Relaxed surfaces of Ti3Pt23Mg2 (R-3m)

Miller indices refer to the conventional cell with roughly a = 5.5 Å, c = 47.7 Å. A slab's termination, or an adsorbate's site, needn't be the most stable one. Unless it was free, the lattice is the bulk crystal's, which may come from another functional.

A (0001) slab (2 Mg, 23 Pt and 3 Ti atoms), relaxed in r2SCAN:
28
Lattice="5.5406 0 0 -2.7703 4.7983 0 0 0 28.3071" pbc="T T F"
Pt 0 0 7.354
Pt -1.383 2.4 7.394
Pt 1.383 2.4 7.394
Pt 0 4.796 7.394
Mg 0 3.199 9.585
Pt 1.388 0.802 9.695
Pt 4.152 0.802 9.695
Pt 2.77 3.195 9.695
Ti 2.77 1.599 11.806
Pt 0 1.584 11.936
Pt -1.399 4.006 11.936
Pt 1.399 4.006 11.936
Ti 0 0 14.154
Pt 2.77 0 14.154
Pt -1.385 2.399 14.154
Pt 1.385 2.399 14.154
Pt 1.372 0.792 16.371
Pt 4.169 0.792 16.371
Pt 2.77 3.215 16.371
Ti 0 3.199 16.501
Pt 0 1.603 18.613
Pt -1.382 3.997 18.613
Pt 1.382 3.997 18.613
Mg 2.77 1.599 18.723
Pt 2.77 0.002 20.913
Pt 1.387 2.398 20.913
Pt 4.154 2.398 20.913
Pt 0 0 20.953

A (0001) slab with H added as an adsorbate (1 H, 6 Mg, 69 Pt and 9 Ti atoms), relaxed in r2SCAN with the first 48 atoms held:
85
Lattice="0 9.5966 0 -8.3109 4.7983 0 0 0 28.3071" pbc="T T F"
Pt 0 0 6.104
Pt -4.157 2.4 6.144
Pt -1.383 2.4 6.144
Pt -5.541 4.796 6.144
Pt -2.77 4.798 6.104
Pt 0 4.796 6.144
Pt -6.928 7.199 6.144
Pt -4.154 7.199 6.144
Pt -1.387 7.199 6.144
Pt -5.541 9.597 6.104
Pt -2.77 9.594 6.144
Pt -6.924 11.997 6.144
Mg -5.541 3.199 8.335
Mg 0 3.199 8.335
Mg -2.77 7.997 8.335
Pt -1.388 0.802 8.445
Pt -2.77 3.195 8.445
Pt -6.923 5.6 8.445
Pt -4.159 5.6 8.445
Pt -1.382 5.6 8.445
Pt -5.541 7.993 8.445
Pt 0 7.993 8.445
Pt -6.929 10.398 8.445
Pt -4.152 10.398 8.445
Ti -2.77 1.599 10.556
Ti -5.541 6.398 10.556
Ti 0 6.398 10.556
Pt 0 1.584 10.686
Pt -6.939 4.006 10.686
Pt -4.142 4.006 10.686
Pt -1.399 4.006 10.686
Pt -2.77 6.382 10.686
Pt -6.912 8.805 10.686
Pt -4.169 8.805 10.686
Pt -1.372 8.805 10.686
Pt -5.541 11.18 10.686
Ti 0 0 12.904
Pt -4.155 2.399 12.904
Pt -1.385 2.399 12.904
Pt -5.541 4.798 12.904
Ti -2.77 4.798 12.904
Pt 0 4.798 12.904
Pt -6.926 7.197 12.904
Pt -4.155 7.197 12.904
Pt -1.385 7.197 12.904
Ti -5.541 9.597 12.904
Pt -2.77 9.597 12.904
Pt -6.926 11.996 12.904
Pt -1.369 0.791 15.132
Pt -2.771 3.215 15.12
Pt -6.942 5.589 15.132
Pt -4.141 5.591 15.12
Pt -1.399 5.589 15.12
Pt -5.54 8.014 15.12
Pt 0 8.015 15.132
Pt -6.912 10.387 15.12
Pt -4.17 10.389 15.12
Ti -5.534 3.195 15.232
Ti 0 3.207 15.232
Ti -2.777 7.993 15.232
Pt 0 1.61 17.386
Pt -6.917 3.993 17.386
Pt -4.167 4 17.355
Pt -1.38 3.988 17.355
Pt -2.764 6.407 17.355
Pt -6.931 8.787 17.355
Pt -4.144 8.798 17.355
Pt -1.394 8.792 17.386
Pt -5.547 11.205 17.355
Mg -2.771 1.6 17.473
Mg -5.54 6.398 17.473
Mg 0 6.397 17.473
Pt -4.156 2.399 19.67
Pt -1.396 2.411 19.676
Pt -5.525 4.802 19.676
Pt -2.77 4.798 19.696
Pt 0 4.798 19.67
Pt -6.915 7.209 19.676
Pt -4.155 7.198 19.67
Pt -1.39 7.182 19.676
Pt -5.541 9.597 19.696
Pt -2.786 9.6 19.676
Pt -6.921 11.981 19.676
Pt 0 0 19.773
H 0 0 21.31

A (0001) slab with H added as an adsorbate (1 H, 6 Mg, 69 Pt and 9 Ti atoms), relaxed in r2SCAN with the first 48 atoms held:
85
Lattice="0 9.5966 0 -8.3109 4.7983 0 0 0 28.3071" pbc="T T F"
Pt 0 0 6.104
Pt -4.157 2.4 6.144
Pt -1.383 2.4 6.144
Pt -5.541 4.796 6.144
Pt -2.77 4.798 6.104
Pt 0 4.796 6.144
Pt -6.928 7.199 6.144
Pt -4.154 7.199 6.144
Pt -1.387 7.199 6.144
Pt -5.541 9.597 6.104
Pt -2.77 9.594 6.144
Pt -6.924 11.997 6.144
Mg -5.541 3.199 8.335
Mg 0 3.199 8.335
Mg -2.77 7.997 8.335
Pt -1.388 0.802 8.445
Pt -2.77 3.195 8.445
Pt -6.923 5.6 8.445
Pt -4.159 5.6 8.445
Pt -1.382 5.6 8.445
Pt -5.541 7.993 8.445
Pt 0 7.993 8.445
Pt -6.929 10.398 8.445
Pt -4.152 10.398 8.445
Ti -2.77 1.599 10.556
Ti -5.541 6.398 10.556
Ti 0 6.398 10.556
Pt 0 1.584 10.686
Pt -6.939 4.006 10.686
Pt -4.142 4.006 10.686
Pt -1.399 4.006 10.686
Pt -2.77 6.382 10.686
Pt -6.912 8.805 10.686
Pt -4.169 8.805 10.686
Pt -1.372 8.805 10.686
Pt -5.541 11.18 10.686
Ti 0 0 12.904
Pt -4.155 2.399 12.904
Pt -1.385 2.399 12.904
Pt -5.541 4.798 12.904
Ti -2.77 4.798 12.904
Pt 0 4.798 12.904
Pt -6.926 7.197 12.904
Pt -4.155 7.197 12.904
Pt -1.385 7.197 12.904
Ti -5.541 9.597 12.904
Pt -2.77 9.597 12.904
Pt -6.926 11.996 12.904
Pt -1.373 0.793 15.127
Pt -2.77 3.215 15.122
Pt -6.94 5.586 15.122
Pt -4.141 5.59 15.12
Pt -1.402 5.593 15.115
Pt -5.544 8.014 15.115
Pt -6.912 10.387 15.12
Pt -4.169 10.388 15.122
Pt -8.308 12.814 15.122
Ti -5.537 3.197 15.247
Ti -0.001 3.198 15.252
Ti -2.77 7.999 15.252
Pt -0.005 1.61 17.371
Pt -6.932 4.002 17.37
Pt -4.163 3.995 17.36
Pt -1.382 3.997 17.362
Pt -2.767 6.402 17.36
Pt -6.927 8.792 17.36
Pt -4.152 8.795 17.362
Pt -1.397 8.796 17.371
Pt -5.541 11.204 17.36
Mg -2.769 1.599 17.503
Mg -5.541 6.397 17.468
Mg -8.31 11.197 17.468
Pt -4.175 2.41 19.686
Pt -1.387 2.441 19.721
Pt -8.261 4.77 19.743
Pt -5.53 4.805 19.679
Pt -2.77 4.796 19.706
Pt -6.899 7.205 19.677
Pt -4.148 7.188 19.676
Pt -1.379 7.171 19.677
Pt -8.299 9.595 19.676
Pt -5.538 9.598 19.706
Pt -2.808 9.577 19.721
Pt -6.927 11.984 19.679
H -1.373 0.793 20.553

A (0001) slab with OH added as an adsorbate (1 H, 6 Mg, 1 O, 69 Pt and 9 Ti atoms), relaxed in r2SCAN with the first 48 atoms held:
86
Lattice="0 9.5966 0 -8.3109 4.7983 0 0 0 28.3071" pbc="T T F"
Pt 0 0 6.104
Pt -4.157 2.4 6.144
Pt -1.383 2.4 6.144
Pt -5.541 4.796 6.144
Pt -2.77 4.798 6.104
Pt 0 4.796 6.144
Pt -6.928 7.199 6.144
Pt -4.154 7.199 6.144
Pt -1.387 7.199 6.144
Pt -5.541 9.597 6.104
Pt -2.77 9.594 6.144
Pt -6.924 11.997 6.144
Mg -5.541 3.199 8.335
Mg 0 3.199 8.335
Mg -2.77 7.997 8.335
Pt -1.388 0.802 8.445
Pt -2.77 3.195 8.445
Pt -6.923 5.6 8.445
Pt -4.159 5.6 8.445
Pt -1.382 5.6 8.445
Pt -5.541 7.993 8.445
Pt 0 7.993 8.445
Pt -6.929 10.398 8.445
Pt -4.152 10.398 8.445
Ti -2.77 1.599 10.556
Ti -5.541 6.398 10.556
Ti 0 6.398 10.556
Pt 0 1.584 10.686
Pt -6.939 4.006 10.686
Pt -4.142 4.006 10.686
Pt -1.399 4.006 10.686
Pt -2.77 6.382 10.686
Pt -6.912 8.805 10.686
Pt -4.169 8.805 10.686
Pt -1.372 8.805 10.686
Pt -5.541 11.18 10.686
Ti 0 0 12.904
Pt -4.155 2.399 12.904
Pt -1.385 2.399 12.904
Pt -5.541 4.798 12.904
Ti -2.77 4.798 12.904
Pt 0 4.798 12.904
Pt -6.926 7.197 12.904
Pt -4.155 7.197 12.904
Pt -1.385 7.197 12.904
Ti -5.541 9.597 12.904
Pt -2.77 9.597 12.904
Pt -6.926 11.996 12.904
Pt -2.78 3.215 15.13
Pt -6.941 5.589 15.119
Pt -4.145 5.587 15.128
Pt -1.397 5.584 15.123
Pt -5.545 8.012 15.128
Pt -0.003 8.009 15.109
Pt -6.917 10.38 15.13
Pt -4.174 10.393 15.123
Pt -1.376 10.388 15.109
Ti -2.764 8.001 15.245
Ti -5.533 3.198 15.265
Ti -8.308 8.005 15.265
Pt -1.377 8.802 17.338
Pt -6.914 4.001 17.359
Pt -4.177 4.037 17.423
Pt -1.376 3.992 17.364
Pt -8.303 6.407 17.359
Pt -2.75 6.409 17.357
Pt -6.904 8.759 17.423
Pt -4.135 8.809 17.357
Pt -5.542 11.208 17.364
Mg -2.765 1.619 17.467
Mg -5.529 6.404 17.471
Mg -8.291 11.191 17.467
Pt -4.063 7.251 19.644
Pt -4.112 2.42 19.681
Pt -1.352 2.423 19.682
Pt -5.462 4.846 19.707
Pt -2.694 4.826 19.728
Pt -6.845 7.241 19.707
Pt -1.33 7.211 19.672
Pt -8.272 9.624 19.681
Pt -5.479 9.649 19.728
Pt -2.731 9.638 19.672
Pt -0.019 9.586 19.67
Pt -6.889 12.013 19.682
O -6.15 6.046 21.39
H -6.924 5.599 21.766

A (0001) slab with OH added as an adsorbate (1 H, 6 Mg, 1 O, 69 Pt and 9 Ti atoms), relaxed in r2SCAN with the first 48 atoms held:
86
Lattice="0 9.5966 0 -8.3109 4.7983 0 0 0 28.3071" pbc="T T F"
Pt 0 0 6.104
Pt -4.157 2.4 6.144
Pt -1.383 2.4 6.144
Pt -5.541 4.796 6.144
Pt -2.77 4.798 6.104
Pt 0 4.796 6.144
Pt -6.928 7.199 6.144
Pt -4.154 7.199 6.144
Pt -1.387 7.199 6.144
Pt -5.541 9.597 6.104
Pt -2.77 9.594 6.144
Pt -6.924 11.997 6.144
Mg -5.541 3.199 8.335
Mg 0 3.199 8.335
Mg -2.77 7.997 8.335
Pt -1.388 0.802 8.445
Pt -2.77 3.195 8.445
Pt -6.923 5.6 8.445
Pt -4.159 5.6 8.445
Pt -1.382 5.6 8.445
Pt -5.541 7.993 8.445
Pt 0 7.993 8.445
Pt -6.929 10.398 8.445
Pt -4.152 10.398 8.445
Ti -2.77 1.599 10.556
Ti -5.541 6.398 10.556
Ti 0 6.398 10.556
Pt 0 1.584 10.686
Pt -6.939 4.006 10.686
Pt -4.142 4.006 10.686
Pt -1.399 4.006 10.686
Pt -2.77 6.382 10.686
Pt -6.912 8.805 10.686
Pt -4.169 8.805 10.686
Pt -1.372 8.805 10.686
Pt -5.541 11.18 10.686
Ti 0 0 12.904
Pt -4.155 2.399 12.904
Pt -1.385 2.399 12.904
Pt -5.541 4.798 12.904
Ti -2.77 4.798 12.904
Pt 0 4.798 12.904
Pt -6.926 7.197 12.904
Pt -4.155 7.197 12.904
Pt -1.385 7.197 12.904
Ti -5.541 9.597 12.904
Pt -2.77 9.597 12.904
Pt -6.926 11.996 12.904
Pt -1.37 0.791 15.116
Pt -2.765 3.213 15.125
Pt -6.939 5.591 15.123
Pt -4.139 5.589 15.122
Pt -1.395 5.586 15.125
Pt -5.541 8.012 15.123
Pt -6.91 10.388 15.116
Pt -4.167 10.388 15.12
Pt -8.309 12.81 15.12
Ti -8.303 7.993 15.266
Ti -2.76 7.998 15.255
Ti -5.536 12.786 15.255
Pt -4.152 3.991 17.363
Pt -1.365 3.987 17.367
Pt -8.267 6.398 17.391
Pt -2.762 6.398 17.363
Pt -6.904 8.759 17.391
Pt -4.143 8.793 17.361
Pt -1.384 8.808 17.356
Pt -5.549 11.189 17.356
Pt -6.916 13.587 17.361
Mg -2.758 1.597 17.465
Mg -5.525 6.389 17.479
Mg -8.303 11.186 17.465
Pt -1.404 2.397 19.68
Pt -5.533 4.785 19.662
Pt -2.767 4.796 19.707
Pt -0.008 4.816 19.68
Pt -6.946 7.209 19.728
Pt -4.14 7.198 19.662
Pt -1.379 7.197 19.665
Pt -5.525 9.621 19.712
Pt -2.768 9.602 19.677
Pt -0.013 9.571 19.712
Pt -6.929 11.991 19.677
Pt -4.152 11.991 19.665
O -6.578 6.997 21.679
H -7.314 7.422 22.138
